Relaxed crystal structures

Ta4PdSi (P4/mcc), relaxed in r2SCAN:
{"group": "P4/mcc", "cell": {"a": 6.29, "c": 5.044}, "sites": [["Ta", "8m", 0.1639, 0.3478, 0], ["Pd", "2a", 0, 0, 0.25], ["Si", "2c", 0.5, 0.5, 0.25]]}

Ta5Sn2Si (I4/mcm), relaxed in r2SCAN:
{"group": "I4/mcm", "cell": {"a": 10.527, "c": 5.15}, "sites": [["Ta", "4b", 0, 0.5, 0.25], ["Ta", "16k", 0.0691, 0.2122, 0], ["Si", "4a", 0, 0, 0.25], ["Sn", "8h", 0.1695, 0.6695, 0]]}

Ta5SnSi2 (Fmmm), relaxed in r2SCAN:
{"group": "Fmmm", "cell": {"a": 14.587, "b": 14.341, "c": 5.14}, "sites": [["Ta", "8i", 0, 0, 0.2551], ["Ta", "16o", 0.1005, 0.1844, 0], ["Ta", "16o", 0.3306, 0.11, 0], ["Sn", "8g", 0.171, 0, 0], ["Si", "8h", 0, 0.3352, 0], ["Si", "8f", 0.25, 0.25, 0.25]]}

Ta5SnSi2 (I4/mcm), relaxed in r2SCAN:
{"group": "I4/mcm", "cell": {"a": 6.695, "c": 12.041}, "sites": [["Ta", "4c", 0, 0, 0], ["Ta", "16l", 0.1603, 0.6603, 0.1435], ["Sn", "4a", 0, 0, 0.25], ["Si", "8h", 0.3682, 0.8682, 0]]}

Ta5PdSi2 (I4/mcm), relaxed in r2SCAN:
{"group": "I4/mcm", "cell": {"a": 6.675, "c": 11.65}, "sites": [["Ta", "4c", 0, 0, 0], ["Ta", "16l", 0.1627, 0.6627, 0.1496], ["Pd", "4a", 0, 0, 0.25], ["Si", "8h", 0.3695, 0.8695, 0]]}

Ta5NiSi2 (I4/mcm), relaxed in r2SCAN:
{"group": "I4/mcm", "cell": {"a": 6.577, "c": 11.6}, "sites": [["Ta", "4c", 0, 0, 0], ["Ta", "16l", 0.1651, 0.6651, 0.1521], ["Ni", "4a", 0, 0, 0.25], ["Si", "8h", 0.3704, 0.8704, 0]]}

Ta6SnSi (Pm-3), relaxed in r2SCAN:
{"group": "Pm-3", "cell": {"a": 5.2}, "sites": [["Sn", "1a", 0, 0, 0], ["Si", "1b", 0.5, 0.5, 0.5], ["Ta", "6f", 0.2549, 0, 0.5]]}

Ta6SnSi2 (I4/mcm), relaxed in r2SCAN:
{"group": "I4/mcm", "cell": {"a": 6.241, "c": 15.881}, "sites": [["Ta", "8h", 0.1652, 0.6652, 0], ["Ta", "16l", 0.3419, 0.8419, 0.1556], ["Sn", "4a", 0, 0, 0.25], ["Si", "8f", 0, 0, 0.0781]]}
